Relaxed structures from a DFT study of interstitial O in amorphous In-Ga-Zn oxide (In:Ga:Zn = 1:4:1)

They can include metastable forms and reference structures, such as a clean host or a free molecule. Learned potentials proposed many of the starting structures, and made any amorphous part.

A periodic cell (Ga48In12O103Zn12, charge -2), relaxed in HSE06:
175
Lattice="12.9088 0 0 0 12.9088 0 0 0 12.9088" pbc="T T T"
In 2.761 10.135 0.122
O 8.023 1.386 0.152
In 1.276 0.149 0.32
O 10.836 9.377 0.308
Ga 7.239 4.251 0.52
O 6.79 6.115 0.512
O 4.951 10.835 0.533
O 12.456 1.247 0.708
Zn 10.921 0.065 1.032
O 0.089 3.672 0.956
Ga 0.761 5.39 1.122
O 12.886 11.459 1.129
Ga 4.531 12.552 1.11
Ga 8.735 6.776 1.234
O 7.93 10.745 1.201
O 10.055 2.095 1.268
Ga 6.431 9.636 1.254
O 4.164 6.591 1.421
O 3.816 2.998 1.503
O 2.749 12.26 1.48
O 8.805 4.958 1.591
In 11.807 7.99 1.552
O 6.881 3.041 1.876
Ga 11.702 2.688 2.005
O 2.287 9.602 2.04
Ga 8.348 1.794 2.11
Ga 5.894 6.976 2.079
O 7.555 7.977 2.07
O 0.506 6.887 2.156
O 10.103 7.286 2.409
O 5.248 8.78 2.45
Ga 0.75 10.574 2.585
O 10.041 12.346 2.573
O 4.778 0.511 2.699
Ga 2.515 3.148 2.788
O 1.653 4.733 2.811
Ga 8.398 11.437 2.987
In 5.333 2.55 3.079
O 11.355 4.208 3.059
Zn 3.523 5.701 3.057
O 12.651 9.157 3.144
O 7.768 0.42 3.196
Ga 9.534 4.539 3.235
Ga 3.548 8.948 3.166
O 1.861 1.588 3.42
O 11.918 1.446 3.53
Zn 2.927 12.817 3.55
O 8.936 2.841 3.635
O 5.558 5.978 3.567
O 6.669 11.015 3.66
O 2.794 7.372 3.822
Ga 0.805 7.736 3.873
O 1.345 11.63 3.929
O 3.878 3.8 4.024
In 8.95 8.052 4.011
Ga 10.722 0.129 4.103
Zn 12.902 4.73 4.145
O 9.253 10.143 4.091
Zn 5.918 12.698 4.14
O 8.871 5.785 4.441
Zn 6.036 9.458 4.516
O 4.098 9.991 4.537
Ga 0.473 1.61 4.637
O 12.709 6.487 4.829
O 11.574 11.59 4.8
O 6.044 1.696 4.92
O 7.13 7.972 5.051
In 8.095 1.913 5.275
Ga 5.99 6.523 5.279
O 4.044 12.71 5.274
O 0.483 3.273 5.373
O 10.44 8.339 5.539
O 1.402 8.565 5.475
Ga 0.405 11.422 5.541
O 9.731 0.629 5.593
Ga 10.564 10.198 5.58
Ga 3.885 4.337 5.866
Ga 2.885 7.475 5.854
Ga 3.583 11.048 5.949
O 0.513 0.389 6.026
O 4.706 7.652 6.005
Ga 11.612 7.104 6.134
O 5.598 4.917 6.197
Ga 8.887 5.281 6.197
O 2.606 5.643 6.221
Zn 4.558 1.329 6.477
O 8.218 3.59 6.473
O 3.109 2.884 6.655
O 10.59 5.66 6.687
O 12.393 10.196 6.671
O 1.915 10.999 6.662
Ga 1.37 3.407 6.999
O 9.544 10.932 6.986
O 4.704 10.383 7.236
Ga 1.045 9.392 7.298
Ga 9.957 12.704 7.305
O 7.669 5.96 7.426
O 5.791 2.456 7.632
Ga 6.721 4.095 7.643
Zn 5.342 8.557 7.605
O 2.389 8.079 7.699
O 12.442 7.517 7.781
Ga 0.372 0.41 7.862
O 0.367 4.678 7.863
O 8.656 0.992 8.014
Zn 11.349 4.777 8.158
In 1.473 6.324 8.239
O 11.525 0.073 8.275
O 4.452 0.26 8.321
O 0.865 2.147 8.311
O 7.044 8.694 8.462
O 10.965 2.971 8.623
In 8.558 10.079 8.735
Ga 5.051 11.474 8.658
O 6.888 11.529 8.716
Ga 7.897 7.128 8.82
O 9.503 8.107 8.828
Ga 9.277 2.426 9.041
Ga 11.181 7.496 9.135
O 4.613 7.56 9.14
Ga 5.149 1.761 9.181
O 8.065 3.736 9.157
O 1.48 12.724 9.204
O 5.746 4.601 9.252
O 2.847 5.126 9.319
O 1.377 9.783 9.275
Ga 7.83 12.904 9.447
O 9.355 11.843 9.549
Ga 12.505 2.714 9.56
Ga 4.482 5.82 9.639
O 10.955 5.788 9.781
In 3.1 8.758 9.828
O 4.422 10.488 10.108
O 6.643 1.231 10.217
Zn 2.184 1.308 10.219
Ga 1.114 11.278 10.238
O 3.834 2.287 10.331
O 1.281 7.056 10.313
O 7.406 6.351 10.476
In 10.96 12.786 10.47
O 9.434 1.456 10.642
Ga 7.086 4.36 10.597
O 11.541 8.361 10.72
O 12.462 1.327 10.79
O 0.373 3.806 10.799
Zn 1.695 5.122 10.864
O 12.33 11.268 10.961
O 8.76 9.712 11.192
O 4.752 6.204 11.48
Zn 5.729 10.451 11.489
Ga 0.174 7.706 11.584
O 7.135 11.896 11.618
In 10.631 5.315 11.769
Ga 6.378 7.072 11.831
Ga 10.003 8.568 11.752
O 2.047 11.634 11.803
Ga 6.697 0.754 12.015
O 11.029 3.348 12.026
O 8.502 4.091 11.964
O 3.236 8.458 11.961
O 5.99 3.657 12.052
O 1.92 1.853 12.179
Ga 9.436 2.42 12.281
Ga 12.858 2.638 12.253
In 4.063 2.68 12.375
O 9.463 6.952 12.436
O 6.3 8.789 12.441
Ga 8.647 11.126 12.396
O 10.241 12.042 12.412
Ga 12.182 10.485 12.604
O 5.005 0.797 12.687
O 2.11 5.531 12.724
O 12.286 6.404 12.723
Ga 3.47 6.768 12.687
O 0.597 9.132 12.657
